Relaxed structures from a DFT study of an O vacancy holding one H in amorphous In-Ga-Zn oxide (In:Ga:Zn = 2:1:2)

They can include metastable forms and reference structures, such as a clean host or a free molecule. Learned potentials proposed many of the starting structures, and made any amorphous part.

A periodic cell (Ga14HIn28O90Zn28, charge +1), relaxed in r2SCAN:
161
Lattice="12.712 0 0 0 12.712 0 0 0 12.712" pbc="T T T"
In 6.514 3.541 0.03
Ga 1.653 4.209 0.086
O 7.904 7.689 0.33
In 8.809 5.861 0.365
In 0.517 11.872 0.352
O 8.002 2.153 0.465
O 10.234 0.351 0.677
O 0.219 5.433 0.731
Zn 3.582 6.28 0.803
In 1.274 8.8 0.947
O 7.388 11.832 0.952
O 5.255 2.088 1.055
Zn 11.492 3.849 1.063
O 9.786 9.88 1.063
Zn 6.094 8.317 1.187
O 5.387 6.466 1.327
Zn 3.766 11.16 1.424
O 10.39 6.646 1.603
O 7.464 4.636 1.704
O 2.672 4.713 1.653
Ga 10.719 8.467 1.653
O 0.112 0.629 1.758
Zn 6.423 0.603 1.78
O 1.849 10.788 1.78
Zn 3.768 3.086 1.956
O 4.519 9.448 1.985
In 8.961 3.067 2.24
Zn 8.301 10.536 2.151
O 1.804 7.403 2.51
O 12.289 9.114 2.515
In 11.018 0.129 2.622
O 12.577 3.467 2.698
O 4.939 12.125 2.71
Ga 0.949 1.932 2.802
Ga 6.112 5.618 2.78
O 6.989 9.298 2.8
O 2.722 1.763 2.861
In 1.041 5.323 2.859
O 7.352 1.722 3.227
O 5.126 4.027 3.299
O 9.516 11.58 3.267
In 3.521 8.335 3.428
Ga 5.715 10.561 3.477
Zn 10.444 6.332 3.612
O 9.88 8.454 3.635
Zn 1.402 10.786 3.646
O 9.717 4.457 3.732
O 10.032 1.585 3.757
Ga 0.33 8.05 3.833
Zn 3.674 0.418 3.913
O 12.363 6.377 3.987
O 4.644 6.702 4.003
O 7.265 6.352 4.109
Zn 8.009 8.249 4.102
O 12.27 11.617 4.132
Ga 6.011 2.614 4.184
In 8.406 0.264 4.546
O 2.064 4.554 4.506
In 10.693 10.206 4.514
O 0.288 1.713 4.56
In 11.164 3.137 4.611
Zn 3.857 4.987 4.598
O 1.769 9.024 4.557
O 6.924 11.456 4.635
O 4.584 9.702 4.663
O 2.28 12.093 4.816
O 4.896 1.436 5
Ga 0.639 0.051 5.252
In 8.348 4.959 5.379
O 6.823 3.525 5.537
O 12.053 8.749 5.576
Zn 1.462 3.312 5.691
O 10.074 6.247 5.777
In 5.814 7.096 5.759
O 9.577 11.35 5.9
O 7.337 8.671 5.963
O 9.57 3.427 6.291
O 12.273 3.685 6.288
O 4.53 5.345 6.39
Zn 1.164 8.69 6.442
Zn 5.73 0.635 6.542
O 7.714 0.659 6.535
In 7.503 10.774 6.549
Ga 10.982 7.628 6.576
In 4.024 10.106 6.568
O 12.631 12.697 6.918
O 7.284 5.921 7.055
O 4.618 8.151 7.115
Zn 10.625 12.367 7.076
O 1.754 2.191 7.166
In 5.794 3.954 7.299
O 2.114 10.134 7.322
O 5.469 11.457 7.257
Zn 8.658 2.132 7.443
In 10.738 4.767 7.384
O 9.757 8.658 7.447
Zn 8.053 7.679 7.562
O 1.68 7.316 7.659
O 4.883 2.038 7.852
In 12.465 2.148 7.873
In 3.693 6.491 8.024
O 11.576 6.649 8.049
O 10.441 1.351 8.107
Ga 3.106 1.613 8.229
In 0.984 11.639 8.447
O 8.212 10.636 8.517
O 2.904 12.532 8.507
O 7.362 3.119 8.615
O 11.042 11.322 8.689
O 2.534 4.877 8.766
In 0.667 5.772 8.754
Ga 9.91 9.895 8.799
O 12.13 3.979 8.995
Zn 2.233 8.961 9.039
O 5.353 5.13 9.113
O 9.539 5.105 9.087
Zn 4.619 11.717 9.098
Zn 6.164 1.885 9.516
In 7.482 5.187 9.509
O 0.554 9.863 9.481
O 0.188 0.828 9.572
O 8.025 7.348 9.55
Zn 10.185 6.989 9.722
O 3.393 7.566 9.842
Zn 7.618 11.877 9.848
O 5.954 0.061 10.036
In 10.917 0.263 9.969
O 2.954 2.223 9.986
O 3.692 10.229 9.963
In 3.854 4.128 10.234
O 10.527 8.905 10.266
Zn 10.719 4.231 10.391
O 0.34 6.584 10.668
O 9.033 0.263 10.873
Ga 12.2 9.647 11.015
In 1.234 1.85 11.101
O 5.339 2.803 11.11
Zn 2.151 6.85 11.122
O 10.645 2.377 11.157
In 7.639 8.5 11.206
Zn 4.186 8.707 11.187
O 7.948 10.531 11.265
Zn 2.755 11.168 11.272
O 10.448 5.863 11.528
O 7.631 4.857 11.577
O 11.546 11.398 11.601
H 11.493 2.605 11.674
O 2.914 5.168 11.769
O 1.942 0.076 11.866
O 5.787 9.128 12.042
O 1.152 10.134 12.021
In 4.128 1.266 12.107
O 0.081 3.239 12.126
Ga 12.025 6.514 12.227
Ga 9.37 1.512 12.255
Zn 6.201 11.063 12.325
In 9.497 11.336 12.394
O 4.409 11.907 12.421
O 2.881 7.887 12.615
O 12.046 8.332 12.634
O 2.595 2.569 12.707

A periodic cell (Ga14HIn28O90Zn28, charge +1), relaxed in HSE06:
161
Lattice="12.712 0 0 0 12.712 0 0 0 12.712" pbc="T T T"
In 6.536 3.518 0.022
Ga 1.653 4.2 0.082
O 7.87 7.665 0.3
In 8.803 5.866 0.351
In 0.513 11.864 0.355
O 8.013 2.142 0.453
O 10.232 0.322 0.68
O 0.218 5.423 0.719
Zn 3.569 6.285 0.816
In 1.274 8.793 0.939
O 7.373 11.841 0.951
O 5.263 2.115 1.077
Zn 11.501 3.836 1.064
O 9.776 9.868 1.053
Zn 6.079 8.323 1.193
O 5.364 6.481 1.374
Zn 3.765 11.157 1.437
O 2.661 4.706 1.647
O 10.353 6.655 1.603
Ga 10.722 8.465 1.645
O 7.459 4.633 1.687
O 0.096 0.597 1.774
Zn 6.421 0.605 1.802
O 1.839 10.778 1.766
Zn 3.77 3.104 2
O 4.505 9.444 2.002
Zn 8.297 10.548 2.136
In 8.968 3.082 2.222
O 1.815 7.403 2.501
O 12.291 9.101 2.5
In 10.997 0.129 2.626
O 12.591 3.462 2.694
O 4.936 12.121 2.722
Ga 0.935 1.916 2.795
Ga 6.122 5.605 2.781
O 6.983 9.315 2.802
O 2.707 1.763 2.852
In 1.046 5.315 2.856
O 7.36 1.732 3.237
O 5.133 4.036 3.327
O 9.507 11.582 3.275
In 3.52 8.335 3.44
Ga 5.71 10.563 3.491
Zn 10.444 6.318 3.602
O 9.876 8.468 3.64
Zn 1.383 10.781 3.632
O 9.702 4.444 3.743
O 10.03 1.568 3.774
Ga 0.327 8.045 3.818
Zn 3.666 0.429 3.919
O 12.367 6.375 3.957
O 7.26 6.344 4.11
O 4.63 6.723 4.051
Zn 7.998 8.252 4.097
O 12.244 11.605 4.13
Ga 6.025 2.62 4.201
In 8.399 0.26 4.546
O 2.067 4.553 4.5
O 1.758 9.015 4.54
In 10.679 10.203 4.514
O 0.27 1.707 4.551
In 11.133 3.127 4.613
Zn 3.853 5.007 4.63
O 6.925 11.456 4.648
O 4.56 9.721 4.665
O 2.245 12.108 4.779
O 4.909 1.434 4.995
Ga 0.611 0.044 5.235
In 8.346 4.963 5.387
O 6.82 3.54 5.553
O 12.05 8.741 5.572
Zn 1.423 3.296 5.657
O 10.076 6.238 5.768
In 5.823 7.077 5.773
O 9.579 11.33 5.905
O 7.33 8.669 5.966
O 9.561 3.445 6.303
O 12.245 3.663 6.274
O 4.534 5.341 6.424
Zn 1.173 8.705 6.432
Zn 5.74 0.629 6.538
O 7.726 0.669 6.521
In 7.512 10.762 6.544
Ga 10.981 7.619 6.563
In 4.067 10.075 6.584
O 12.642 12.68 6.914
O 7.281 5.927 7.049
O 4.644 8.137 7.129
Zn 10.633 12.355 7.079
O 1.742 2.209 7.164
In 5.803 3.958 7.317
O 2.152 10.141 7.306
O 5.48 11.445 7.254
Zn 8.659 2.139 7.445
In 10.739 4.77 7.38
O 9.763 8.621 7.47
Zn 8.04 7.682 7.577
O 1.687 7.329 7.657
O 4.882 2.048 7.849
In 12.465 2.156 7.873
In 3.69 6.502 8.03
O 11.592 6.631 8.02
O 10.456 1.351 8.1
Ga 3.102 1.64 8.219
In 1.029 11.659 8.417
O 8.208 10.605 8.506
O 2.917 12.562 8.511
O 7.36 3.119 8.628
In 0.669 5.786 8.748
O 11.013 11.323 8.698
O 2.537 4.918 8.796
Ga 9.911 9.883 8.795
O 12.129 3.99 8.972
Zn 2.244 8.98 9.029
O 5.369 5.113 9.135
O 9.539 5.119 9.081
Zn 4.631 11.73 9.095
Zn 6.144 1.886 9.527
In 7.49 5.179 9.524
O 0.582 9.921 9.474
O 0.188 0.842 9.562
O 8.011 7.346 9.574
Zn 10.182 6.994 9.724
O 3.401 7.584 9.836
Zn 7.653 11.863 9.842
O 5.992 0.046 10.016
In 10.934 0.263 9.955
O 2.932 2.263 9.961
O 3.691 10.252 9.973
In 3.858 4.131 10.237
O 10.568 8.905 10.248
Zn 10.72 4.229 10.379
O 0.359 6.579 10.66
O 9.071 0.249 10.873
Ga 12.219 9.666 10.997
In 1.246 1.85 11.087
O 5.322 2.787 11.131
Zn 2.179 6.827 11.109
O 10.649 2.379 11.168
In 7.608 8.508 11.207
Zn 4.173 8.726 11.194
O 7.972 10.521 11.265
Zn 2.737 11.188 11.271
O 10.459 5.858 11.529
O 7.636 4.84 11.579
O 11.558 11.399 11.605
H 11.5 2.605 11.668
O 2.926 5.152 11.777
O 1.904 0.079 11.865
O 5.781 9.153 12.042
O 1.144 10.129 12.024
O 0.096 3.226 12.113
In 4.129 1.285 12.168
Ga 12.04 6.511 12.211
Ga 9.387 1.493 12.261
Zn 6.199 11.088 12.319
In 9.525 11.315 12.379
O 4.395 11.939 12.434
O 2.873 7.883 12.608
O 12.057 8.319 12.635
O 2.589 2.558 12.696

A periodic cell (Ga14HIn28O90Zn28, charge +1), relaxed in r2SCAN:
161
Lattice="12.712 0 0 0 12.712 0 0 0 12.712" pbc="T T T"
In 6.48 3.475 0.018
O 2.452 2.571 0.064
Ga 1.668 4.299 0.093
In 8.785 5.748 0.276
O 7.997 7.614 0.343
In 0.501 11.867 0.333
O 7.97 2.108 0.474
O 10.157 0.342 0.715
O 0.303 5.669 0.745
Zn 11.494 3.475 0.837
Zn 3.636 6.305 0.804
In 1.3 8.791 0.936
O 9.732 9.851 1.044
O 7.325 11.809 0.965
O 5.191 2.084 1.053
Zn 6.121 8.318 1.208
O 5.436 6.476 1.336
Zn 3.757 11.175 1.429
H 11.256 6.134 1.556
Ga 10.775 8.535 1.634
O 0.083 0.657 1.711
O 7.477 4.608 1.684
O 2.712 4.76 1.655
O 10.42 6.628 1.68
Zn 6.399 0.613 1.759
O 1.836 10.797 1.766
Zn 3.753 3.111 1.987
O 4.525 9.47 2.001
Zn 8.281 10.559 2.147
In 8.959 3.037 2.234
O 12.603 3.468 2.54
O 1.822 7.437 2.539
O 12.305 9.141 2.534
In 11.006 0.126 2.616
O 4.92 12.139 2.723
Ga 0.953 1.942 2.753
In 1.043 5.321 2.833
Ga 6.145 5.607 2.779
O 6.991 9.287 2.794
O 2.721 1.783 2.896
O 7.335 1.714 3.23
O 5.142 4.034 3.309
O 9.52 11.556 3.275
In 3.535 8.35 3.449
Ga 5.705 10.565 3.462
O 9.889 8.432 3.612
Zn 1.395 10.803 3.634
O 9.727 4.477 3.727
O 10.015 1.583 3.758
Zn 10.412 6.391 3.83
Ga 0.361 8.057 3.837
Zn 3.671 0.428 3.932
O 12.353 6.393 3.93
O 4.667 6.715 4.005
O 7.293 6.341 4.113
Zn 8.006 8.263 4.101
O 12.257 11.63 4.118
Ga 6.007 2.608 4.197
In 8.393 0.249 4.542
O 0.258 1.741 4.516
O 2.059 4.574 4.494
In 10.695 10.198 4.527
In 11.138 3.139 4.617
Zn 3.856 5.012 4.591
O 1.771 9.055 4.573
O 6.932 11.431 4.622
O 4.592 9.713 4.672
O 2.256 12.114 4.805
O 4.885 1.448 5.027
Ga 0.618 0.079 5.233
In 8.341 4.943 5.401
O 6.819 3.513 5.556
O 12.05 8.733 5.583
Zn 1.459 3.316 5.667
O 10.067 6.259 5.841
In 5.838 7.093 5.764
O 9.574 11.336 5.908
O 7.362 8.659 5.964
O 9.564 3.436 6.297
O 12.267 3.702 6.273
O 4.548 5.352 6.381
O 7.695 0.641 6.529
Zn 1.167 8.722 6.452
Zn 5.707 0.638 6.568
Ga 11.004 7.635 6.64
In 4.021 10.107 6.573
In 7.495 10.772 6.553
O 12.618 12.688 6.903
O 1.758 2.177 7.13
O 7.313 5.917 7.082
O 4.643 8.16 7.109
Zn 10.617 12.351 7.094
In 5.763 3.928 7.308
O 2.118 10.156 7.339
O 5.46 11.46 7.254
Zn 8.641 2.119 7.428
In 10.731 4.726 7.455
O 9.775 8.68 7.468
O 1.69 7.322 7.636
Zn 8.079 7.685 7.581
In 12.476 2.141 7.843
O 4.845 2.038 7.893
O 10.436 1.376 8.04
In 3.715 6.51 8.016
O 11.571 6.625 8.086
Ga 3.062 1.63 8.277
O 8.178 10.581 8.524
In 0.966 11.673 8.467
O 2.891 12.546 8.544
O 7.343 3.083 8.604
O 2.566 4.892 8.745
In 0.694 5.763 8.713
Ga 9.902 9.907 8.836
O 10.981 11.379 8.76
O 12.197 3.963 8.986
O 5.372 5.117 9.107
Zn 2.224 8.982 9.052
Zn 4.607 11.719 9.097
O 9.606 5.017 9.197
O 0.172 0.841 9.548
Zn 6.156 1.852 9.537
In 7.522 5.137 9.474
O 0.532 9.883 9.46
O 8.07 7.304 9.573
Zn 10.188 6.932 9.758
O 3.428 7.6 9.818
Zn 7.612 11.834 9.854
O 5.955 0.025 10.027
In 10.848 0.405 9.967
O 2.842 2.265 10.022
O 3.685 10.241 9.981
In 3.862 4.118 10.213
O 10.537 8.886 10.279
Zn 10.874 4.067 10.519
O 0.419 6.69 10.586
O 8.972 0.193 10.897
Ga 12.189 9.683 11.004
In 1.073 1.93 11.126
O 10.614 2.26 11.117
O 5.278 2.751 11.111
Zn 2.232 6.847 11.105
In 7.681 8.464 11.236
Zn 4.214 8.733 11.183
O 7.938 10.489 11.28
Zn 2.734 11.206 11.266
O 7.571 4.793 11.545
O 10.511 5.825 11.579
O 11.549 11.391 11.651
O 1.885 0.126 11.827
O 2.984 5.177 11.773
O 0.093 3.529 12.024
O 1.158 10.117 12.004
In 3.984 1.285 12.129
Ga 12.124 6.55 12.101
O 5.818 9.087 12.07
Ga 9.365 1.53 12.225
Zn 6.172 11.056 12.308
In 9.49 11.341 12.383
O 4.365 11.918 12.419
O 2.918 7.896 12.616
O 12.017 8.336 12.668

A periodic cell (Ga14HIn28O90Zn28, charge +1), relaxed in HSE06:
161
Lattice="12.712 0 0 0 12.712 0 0 0 12.712" pbc="T T T"
O 2.51 2.54 0.033
In 6.52 3.441 0.025
Ga 1.684 4.24 0.076
In 8.771 5.756 0.286
O 7.934 7.591 0.335
O 12.059 8.187 0.278
In 0.47 11.866 0.309
O 8.016 2.105 0.48
O 10.18 0.305 0.707
Zn 11.564 3.609 0.839
O 0.19 5.477 0.769
Zn 3.628 6.283 0.791
In 1.316 8.782 0.87
O 9.747 9.834 1.038
O 7.316 11.813 0.957
O 5.218 2.09 1.07
Zn 6.078 8.319 1.215
O 5.403 6.478 1.383
Zn 3.741 11.151 1.43
O 2.679 4.749 1.643
H 11.134 6.111 1.602
O 0.092 0.602 1.742
O 7.46 4.597 1.685
O 10.311 6.608 1.737
Ga 10.768 8.521 1.71
O 1.782 10.752 1.695
Zn 6.41 0.605 1.789
Zn 3.754 3.113 1.999
O 4.468 9.439 1.993
Zn 8.287 10.556 2.124
In 8.991 3.068 2.218
O 1.752 7.466 2.501
In 10.988 0.132 2.616
O 12.598 3.443 2.572
O 4.906 12.115 2.717
Ga 0.937 1.922 2.754
In 1.016 5.31 2.827
Ga 6.141 5.577 2.781
O 6.966 9.31 2.78
O 12.152 9.269 2.766
O 2.707 1.792 2.888
O 7.342 1.714 3.24
O 5.129 4.029 3.331
O 9.505 11.563 3.274
In 3.496 8.342 3.449
Ga 5.701 10.568 3.472
Zn 1.305 10.785 3.58
O 9.818 8.408 3.653
O 10.015 1.585 3.756
O 9.706 4.469 3.76
Ga 0.334 8.059 3.841
Zn 3.658 0.429 3.921
Zn 10.384 6.396 3.869
O 12.329 6.4 3.898
O 4.612 6.73 4.048
O 7.25 6.322 4.13
Zn 7.943 8.265 4.105
O 12.215 11.682 4.12
Ga 6.015 2.606 4.205
In 8.395 0.242 4.525
O 0.265 1.763 4.527
O 2.037 4.605 4.492
In 10.722 10.17 4.469
In 11.109 3.133 4.632
Zn 3.837 5.016 4.617
O 1.754 9.044 4.553
O 6.932 11.431 4.631
O 4.587 9.697 4.653
O 2.209 12.11 4.711
O 4.9 1.424 5.008
Ga 0.602 0.086 5.192
In 8.335 4.94 5.416
Zn 1.414 3.305 5.62
O 6.813 3.52 5.561
O 12.047 8.724 5.638
In 5.823 7.059 5.768
O 10.066 6.252 5.881
O 9.61 11.271 5.905
O 7.329 8.649 5.979
O 9.562 3.456 6.319
O 12.241 3.695 6.267
O 4.534 5.335 6.417
Zn 1.185 8.748 6.448
Zn 5.745 0.626 6.542
O 7.735 0.641 6.503
In 7.542 10.755 6.534
In 4.127 10.062 6.568
Ga 10.992 7.641 6.672
O 12.644 12.688 6.875
O 1.766 2.215 7.126
O 7.293 5.905 7.08
O 4.674 8.126 7.134
Zn 10.653 12.305 7.091
O 5.51 11.446 7.248
In 5.802 3.952 7.324
O 2.222 10.174 7.272
Zn 8.663 2.115 7.429
In 10.734 4.741 7.462
O 9.748 8.624 7.542
Zn 8.037 7.672 7.605
O 1.692 7.348 7.663
In 12.485 2.166 7.834
O 4.89 2.063 7.869
O 10.469 1.363 8.011
In 3.702 6.506 8.024
O 11.578 6.63 8.111
Ga 3.106 1.693 8.234
In 1.114 11.76 8.335
O 8.146 10.561 8.519
O 2.984 12.607 8.488
O 7.367 3.085 8.618
O 2.556 4.947 8.824
In 0.684 5.799 8.76
Ga 9.859 9.904 8.848
O 10.923 11.375 8.796
O 12.197 3.988 8.967
Zn 2.286 9.021 8.994
O 5.395 5.101 9.136
Zn 4.657 11.73 9.08
O 9.608 5.026 9.199
O 0.617 10.025 9.315
O 0.199 0.854 9.499
Zn 6.16 1.859 9.539
In 7.542 5.12 9.511
O 8.081 7.301 9.615
Zn 10.21 6.944 9.777
O 3.441 7.622 9.808
In 10.867 0.435 9.943
Zn 7.648 11.832 9.867
O 5.989 0.025 10.039
O 2.878 2.288 9.983
O 3.692 10.274 9.976
In 3.886 4.12 10.233
O 10.648 8.936 10.275
Zn 10.872 4.07 10.511
O 0.416 6.691 10.657
Ga 12.217 9.909 10.762
O 9.005 0.176 10.902
In 1.13 1.904 11.071
O 10.597 2.261 11.091
O 5.295 2.742 11.13
Zn 2.259 6.823 11.075
Zn 4.207 8.753 11.176
Zn 2.704 11.219 11.237
In 7.637 8.456 11.254
O 7.982 10.459 11.273
O 7.574 4.783 11.566
O 10.507 5.849 11.592
O 11.559 11.491 11.589
O 1.846 0.102 11.813
O 2.994 5.164 11.785
O 1.051 10.081 11.925
O 0.15 3.462 11.973
O 5.805 9.12 12.069
In 4.041 1.281 12.16
Ga 9.399 1.506 12.229
Ga 12.118 6.536 12.173
Zn 6.174 11.077 12.303
In 9.524 11.314 12.367
O 4.342 11.928 12.42
O 2.924 7.887 12.591
